Relaxed crystal structures

Y3IrO6 (R-3), relaxed in HSE06:
{"group": "R-3", "cell": {"a": 9.451, "c": 10.584}, "sites": [["Y", "18f", 0.0436, 0.2663, 0.1992], ["Ir", "3a", 0, 0, 0], ["Ir", "3b", 0, 0, 0.5], ["O", "18f", 0.029, 0.1886, 0.8836], ["O", "18f", 0.0294, 0.2083, 0.4034]]}

Na5YO4 (Immm), relaxed in HSE06:
{"group": "Immm", "cell": {"a": 3.508, "b": 6.313, "c": 12.885}, "sites": [["Na", "2a", 0, 0, 0], ["Na", "8l", 0, 0.2345, 0.3259], ["Y", "2d", 0.5, 0, 0.5], ["O", "4h", 0, 0.2379, 0.5], ["O", "4j", 0.5, 0, 0.3146]]}

Na5YO4 (Pbca), relaxed in HSE06:
{"group": "Pbca", "cell": {"a": 10.839, "b": 10.741, "c": 10.874}, "sites": [["Y", "8c", 0.1448, 0.1171, 0.1185], ["Na", "8c", 0.1168, 0.4001, 0.1611], ["Na", "8c", 0.1087, 0.1395, 0.399], ["Na", "8c", 0.3921, 0.3305, 0.1189], ["Na", "8c", 0.3681, 0.1016, 0.3546], ["Na", "8c", 0.3522, 0.3713, 0.3782], ["O", "8c", 0.2504, -0.0124, 0.0095], ["O", "8c", 0.0095, 0.2405, 0.0411], ["O", "8c", 0.0401, 0.0026, 0.239], ["O", "8c", 0.2444, 0.2338, 0.2428]]}

Y9U5O28 (P-1), relaxed in HSE06:
{"group": "P-1", "cell": {"a": 6.496, "b": 7.418, "c": 11.759, "alpha": 73.34, "beta": 80.95, "gamma": 74.2}, "sites": [["Y", "1a", 0, 0, 0], ["Y", "2i", 0.1446, 0.357, 0.7156], ["Y", "2i", 0.1422, 0.8565, 0.7145], ["Y", "2i", 0.2783, 0.2151, 0.4325], ["Y", "2i", 0.4334, 0.5698, 0.1434], ["U", "1c", 0, 0.5, 0], ["U", "2i", 0.2797, 0.7146, 0.4311], ["U", "2i", 0.4275, 0.0706, 0.1474], ["O", "2i", 0.0627, 0.178, 0.6069], ["O", "2i", 0.0787, 0.6694, 0.0971], ["O", "2i", 0.0769, 0.6743, 0.6011], ["O", "2i", 0.0928, 0.175, 0.1133], ["O", "2i", 0.21, 0.5383, 0.8333], ["O", "2i", 0.217, 0.022, 0.3219], ["O", "2i", 0.2248, 0.5486, 0.3303], ["O", "2i", 0.2364, 0.0262, 0.8315], ["O", "2i", 0.3555, 0.878, 0.5266], ["O", "2i", 0.3737, 0.3654, 0.0411], ["O", "2i", 0.3665, 0.9025, 0.0469], ["O", "2i", 0.367, 0.4027, 0.5381], ["O", "2i", 0.487, 0.2354, 0.251], ["O", "2i", 0.4938, 0.7625, 0.257]]}
